Relaxed surfaces of ScLuSb2 (I41/amd)

Miller indices refer to the conventional cell with roughly a = 6.0 Å, c = 11.9 Å. A slab's termination, or an adsorbate's site, needn't be the most stable one. Unless it was free, the lattice is the bulk crystal's, which may come from another functional.

A (001) slab (6 Lu, 12 Sb and 6 Sc atoms), relaxed in r2SCAN+rVV10:
24
Lattice="5.9633 0 0 0 5.9633 0 0 0 30.185" pbc="T T F"
Sb 0 2.982 7.485
Sb 2.982 0 7.568
Lu 0 0 7.787
Sc 2.982 2.982 7.794
Sc 2.982 0 10.577
Lu 0 2.982 10.58
Sb 2.982 2.982 10.634
Sb 0 0 10.718
Sb 2.982 0 13.533
Sc 0 0 13.641
Sb 0 2.982 13.614
Lu 2.982 2.982 13.643
Lu 2.982 0 16.542
Sc 0 2.982 16.544
Sb 0 0 16.571
Sb 2.982 2.982 16.652
Sb 0 2.982 19.467
Lu 0 0 19.605
Sb 2.982 0 19.551
Sc 2.982 2.982 19.608
Sc 2.982 0 22.391
Lu 0 2.982 22.398
Sb 2.982 2.982 22.617
Sb 0 0 22.7

A (100) slab (8 Lu, 16 Sb and 8 Sc atoms), relaxed in r2SCAN+rVV10:
32
Lattice="5.9633 0 0 0 11.8906 0 0 0 24.185" pbc="T T F"
Sb 2.982 0.048 7.469
Sb 0 2.925 7.469
Sb 2.982 5.9 7.501
Sb 0 8.963 7.501
Lu 0 5.934 7.736
Lu 2.982 8.929 7.736
Sc 0 0.01 7.811
Sc 2.982 2.962 7.811
Lu 0 2.976 10.525
Sc 2.982 5.948 10.53
Sc 0 8.916 10.53
Lu 2.982 11.888 10.525
Sb 2.982 3.013 10.68
Sb 0 5.986 10.656
Sb 2.982 8.877 10.656
Sb 0 11.851 10.68
Sb 2.982 0.041 13.529
Sb 0 2.932 13.529
Sb 2.982 5.905 13.505
Sb 0 8.958 13.505
Sc 0 0.002 13.655
Sc 2.982 2.97 13.655
Lu 0 5.942 13.66
Lu 2.982 8.921 13.66
Lu 0 2.984 16.449
Sc 2.982 5.956 16.374
Sc 0 8.908 16.374
Lu 2.982 11.879 16.449
Sb 2.982 3.018 16.684
Sb 0 5.993 16.716
Sb 2.982 8.87 16.716
Sb 0 11.846 16.684
